Relaxed point defects in ZnNiAs (Pnma)

Each is one defect in a periodic cell, named by the atoms that it adds and removes. Nearby atoms may have rearranged, and its site needn't be the most stable one. Unless it was free, the lattice is the bulk crystal's, which may come from another functional.

One interstitial H atom (As16HNi16Zn16), relaxed in r2SCAN with the lattice free:
49
Lattice="-6.9223 0.0594 -6.4263 6.9017 -0.0117 -6.4044 0.0305 -7.89 -6.3862" pbc="T T T"
As 1.68 -6.959 -16.423
Zn -0.094 -6.831 -14.687
Zn -0.057 -2.889 -14.709
Zn -3.403 -6.824 -14.119
Zn 3.442 -6.844 -14.045
As 1.792 -4.868 -13.398
Ni -0.636 -4.872 -13.249
Ni 0.769 -6.849 -12.36
Ni 0.742 -2.911 -12.369
Ni -6.16 -6.806 -12.312
As -1.691 -2.898 -12.27
As -1.658 -6.854 -12.21
As 5.227 -6.928 -12.231
Zn -3.859 -5.664 -11.731
Zn 3.528 -4.942 -11.558
Zn 0.02 -4.881 -10.883
Zn 0.036 -0.979 -10.904
H -3.429 -4.213 -10.679
As 1.758 -6.895 -10.144
Ni 4.184 -6.912 -10.052
As 1.73 -2.958 -10.139
Ni -2.735 -2.897 -10.081
As -5.279 -2.812 -10.124
Ni -2.7 -6.958 -9.975
Ni 4.169 -2.964 -10.032
Ni -4.09 -4.853 -9.313
Ni 2.808 -4.926 -9.188
Ni -4.11 -0.92 -9.153
Ni 2.794 -1.013 -9.11
As -1.695 -0.924 -9.077
As -1.651 -4.949 -9.034
As 5.236 -4.93 -9.05
Zn 0.051 -6.9 -8.285
Zn -0.069 -2.886 -8.337
Zn -3.467 -2.916 -7.708
Zn 3.475 -2.975 -7.625
As 1.674 -4.818 -7.075
As 1.746 -0.958 -6.942
As -5.12 -0.9 -6.937
Ni -0.681 -4.919 -6.837
Ni 6.282 -0.978 -6.827
Ni -0.69 -0.92 -6.844
As -1.73 -2.93 -5.859
Ni 0.679 -2.908 -5.945
Zn -3.404 -1.015 -5.099
Zn 3.481 -1.014 -5.124
Zn 0.087 -4.893 -4.462
Zn 0.012 -0.926 -4.479
As -1.683 -0.982 -2.613
